Relaxed structures: Fm-3m NaCl(100) on P-62m CaP(10-10)

6 cells of NaCl(100) on 2 of CaP(10-10), with [011] along [1-210]; the film is strained by −2.9% and −3.1% in the plane and +1.4% along its normal. The learned potential PET-MAD placed the film on the substrate, for up to three pairs of terminations. DFT then relaxed up to 6 Å on each side of the interface, with the rest of the substrate held and the rest of the film rigid, and the same atoms of each slab alone.

The interface (48 Ca, 42 Cl, 42 Na and 48 P atoms), relaxed in r2SCAN+rVV10:
180
Lattice="0 7.626 0 -11.4084 0 0 0 0 57.6" pbc="T T F"
Ca -8.556 5.466 6.537
Ca -2.852 5.466 6.537
P -10.304 7.566 6.571
P -6.817 7.575 6.57
P -4.599 7.566 6.571
P -1.113 7.575 6.57
Ca -5.704 2.434 6.813
Ca 0.001 2.434 6.813
Ca -8.556 1.046 8.705
Ca -2.852 1.046 8.705
P -9.682 3.79 8.658
P -7.43 3.786 8.654
P -3.978 3.79 8.658
P -1.726 3.786 8.654
Ca -5.707 6.144 8.774
Ca -0.003 6.144 8.774
Ca -5.704 2.622 10.768
Ca 0 2.622 10.768
P -10.261 0 10.918
P -6.852 0 10.918
P -4.557 0 10.918
P -1.147 0 10.918
Ca -8.556 5.176 11.077
Ca -2.852 5.176 11.077
Ca -8.556 1.363 12.96
Ca -2.852 1.363 12.96
P -10.261 3.813 13.119
P -6.852 3.813 13.119
P -4.557 3.813 13.119
P -1.147 3.813 13.119
Ca -5.704 6.451 13.286
Ca 0 6.451 13.286
P -9.674 0 15.32
P -7.439 0 15.32
P -3.97 0 15.32
P -1.734 0 15.32
Ca -5.704 2.349 15.32
Ca 0 2.349 15.32
Ca -8.556 4.9 15.32
Ca -2.852 4.9 15.32
Ca -5.704 6.451 17.355
Ca 0 6.451 17.355
P -10.261 3.813 17.522
P -6.852 3.813 17.522
P -4.557 3.813 17.522
P -1.147 3.813 17.522
Ca -8.556 1.363 17.681
Ca -2.852 1.363 17.681
Ca -8.556 5.176 19.564
Ca -2.852 5.176 19.564
P -10.261 0 19.723
P -6.852 0 19.723
P -4.557 0 19.723
P -1.147 0 19.723
Ca -5.704 2.638 19.89
Ca 0 2.638 19.89
Ca -8.556 1.087 21.925
Ca -2.852 1.087 21.925
P -9.674 3.813 21.925
P -7.439 3.813 21.925
P -3.97 3.813 21.925
P -1.734 3.813 21.925
Ca -5.704 6.162 21.925
Ca 0 6.162 21.925
Ca -5.704 2.638 23.959
Ca 0 2.638 23.959
P -10.261 0 24.126
P -6.852 0 24.126
P -4.557 0 24.126
P -1.147 0 24.126
Ca -8.556 5.176 24.285
Ca -2.852 5.176 24.285
Ca -8.557 1.376 26.142
Ca -2.853 1.366 26.187
P -10.267 3.825 26.277
P -6.847 3.825 26.278
P -4.541 3.825 26.298
P -1.165 3.825 26.299
Ca -5.691 6.449 26.489
Ca -0.014 6.449 26.489
P -9.679 0.004 28.494
P -7.436 0.004 28.494
Ca -11.407 2.376 28.466
Ca -5.71 2.376 28.467
Ca -8.557 4.886 28.471
P -3.979 0.019 28.609
P -1.728 0.018 28.608
Ca -2.853 4.909 28.569
Ca -11.316 6.362 30.496
Ca -5.801 6.362 30.497
P -10.24 3.807 30.585
P -6.877 3.806 30.59
Ca -8.559 1.506 30.705
P -4.613 3.843 30.656
P -1.094 3.842 30.66
Ca -2.854 1.661 30.76
Cl -10.521 0.507 32.587
Cl -6.609 0.503 32.588
Na -8.565 4.12 32.79
Na -4.836 3.353 33.381
Na -0.9 3.354 33.39
Cl -2.864 1.198 33.581
Na -4.737 6.898 34.229
Na -0.993 6.896 34.224
Na -8.569 6.976 34.189
Cl -2.867 5.048 34.278
Cl -10.469 5.055 34.367
Cl -6.669 5.055 34.372
Cl -8.573 7.116 36.928
Na -2.869 1.364 37.007
Cl -4.776 3.195 37.013
Cl -0.962 3.195 37.011
Na -10.464 5.096 37.036
Na -6.682 5.095 37.039
Na -2.869 5.092 36.982
Cl -4.782 7.09 36.966
Cl -0.956 7.089 36.963
Cl -8.574 3.196 37.084
Na -10.477 1.373 37.164
Na -6.67 1.373 37.164
Cl -10.475 1.325 39.851
Cl -6.672 1.325 39.851
Cl -2.869 1.325 39.851
Na -8.573 3.231 39.851
Na -4.77 3.231 39.851
Na -0.968 3.231 39.851
Cl -10.475 5.138 39.851
Cl -6.672 5.138 39.851
Cl -2.869 5.138 39.851
Na -8.573 7.044 39.851
Na -4.77 7.044 39.851
Na -0.968 7.044 39.851
Na -10.475 1.325 42.665
Na -6.672 1.325 42.665
Na -2.869 1.325 42.665
Cl -8.573 3.231 42.665
Cl -4.77 3.231 42.665
Cl -0.968 3.231 42.665
Na -10.475 5.138 42.665
Na -6.672 5.138 42.665
Na -2.869 5.138 42.665
Cl -8.573 7.044 42.665
Cl -4.77 7.044 42.665
Cl -0.968 7.044 42.665
Cl -10.475 1.325 45.479
Cl -6.672 1.325 45.479
Cl -2.869 1.325 45.479
Na -8.573 3.231 45.479
Na -4.77 3.231 45.479
Na -0.968 3.231 45.479
Cl -10.475 5.138 45.479
Cl -6.672 5.138 45.479
Cl -2.869 5.138 45.479
Na -8.573 7.044 45.479
Na -4.77 7.044 45.479
Na -0.968 7.044 45.479
Na -10.465 1.329 48.309
Na -6.662 1.329 48.309
Na -2.859 1.329 48.309
Cl -8.568 3.232 48.278
Cl -4.765 3.232 48.278
Cl -0.962 3.232 48.278
Na -10.465 5.142 48.309
Na -6.662 5.142 48.309
Na -2.859 5.142 48.309
Cl -8.568 7.045 48.278
Cl -4.765 7.045 48.278
Cl -0.962 7.045 48.278
Na -8.57 3.231 51.045
Na -4.767 3.231 51.045
Na -0.964 3.231 51.045
Na -8.57 7.044 51.045
Na -4.767 7.044 51.045
Na -0.964 7.044 51.045
Cl -10.471 1.324 51.163
Cl -6.668 1.324 51.163
Cl -2.865 1.324 51.163
Cl -10.471 5.137 51.163
Cl -6.668 5.137 51.163
Cl -2.865 5.137 51.163

The strained slab of Fm-3m NaCl(100) alone (42 Cl and 42 Na atoms), relaxed in r2SCAN+rVV10:
84
Lattice="0 7.626 0 -11.4084 0 0 0 0 30.24" pbc="T T F"
Cl -10.479 1.306 6.627
Cl -6.677 1.307 6.626
Cl -2.873 1.308 6.627
Cl -10.478 5.119 6.63
Cl -6.675 5.12 6.627
Cl -2.872 5.121 6.626
Na -8.578 3.216 6.746
Na -4.775 3.214 6.745
Na -0.97 3.215 6.749
Na -8.578 7.025 6.747
Na -0.97 7.025 6.746
Na -4.775 7.026 6.751
Na -10.482 1.307 9.462
Na -6.68 1.308 9.461
Na -2.877 1.308 9.464
Cl -8.581 3.213 9.505
Cl -4.779 3.214 9.502
Cl -0.975 3.214 9.506
Na -10.482 5.121 9.471
Na -6.679 5.121 9.468
Na -2.877 5.121 9.466
Cl -8.579 7.026 9.505
Cl -4.777 7.028 9.506
Cl -0.974 7.027 9.503
Cl -10.481 1.309 12.302
Cl -6.679 1.309 12.302
Cl -2.876 1.309 12.302
Na -8.58 3.215 12.302
Na -4.777 3.215 12.302
Na -0.974 3.215 12.302
Cl -10.481 5.122 12.302
Cl -6.679 5.122 12.302
Cl -2.876 5.122 12.302
Na -8.58 7.028 12.302
Na -4.777 7.028 12.302
Na -0.974 7.028 12.302
Na -10.481 1.309 15.116
Na -6.679 1.309 15.116
Na -2.876 1.309 15.116
Cl -8.58 3.215 15.116
Cl -4.777 3.215 15.116
Cl -0.974 3.215 15.116
Na -10.481 5.122 15.116
Na -6.679 5.122 15.116
Na -2.876 5.122 15.116
Cl -8.58 7.028 15.116
Cl -4.777 7.028 15.116
Cl -0.974 7.028 15.116
Cl -10.481 1.309 17.93
Cl -6.679 1.309 17.93
Cl -2.876 1.309 17.93
Na -8.58 3.215 17.93
Na -4.777 3.215 17.93
Na -0.974 3.215 17.93
Cl -10.481 5.122 17.93
Cl -6.679 5.122 17.93
Cl -2.876 5.122 17.93
Na -8.58 7.028 17.93
Na -4.777 7.028 17.93
Na -0.974 7.028 17.93
Cl -8.574 3.216 20.729
Cl -4.771 3.216 20.729
Cl -0.969 3.216 20.729
Cl -8.574 7.029 20.729
Cl -4.771 7.029 20.729
Cl -0.969 7.029 20.729
Na -10.472 1.313 20.761
Na -6.669 1.313 20.761
Na -2.866 1.313 20.761
Na -10.472 5.126 20.761
Na -6.669 5.126 20.761
Na -2.866 5.126 20.761
Na -8.576 3.215 23.497
Na -4.774 3.215 23.497
Na -0.971 3.215 23.497
Na -8.576 7.028 23.497
Na -4.774 7.028 23.497
Na -0.971 7.028 23.497
Cl -10.478 1.307 23.614
Cl -6.675 1.307 23.614
Cl -2.872 1.307 23.614
Cl -10.478 5.12 23.614
Cl -6.675 5.12 23.614
Cl -2.872 5.12 23.614
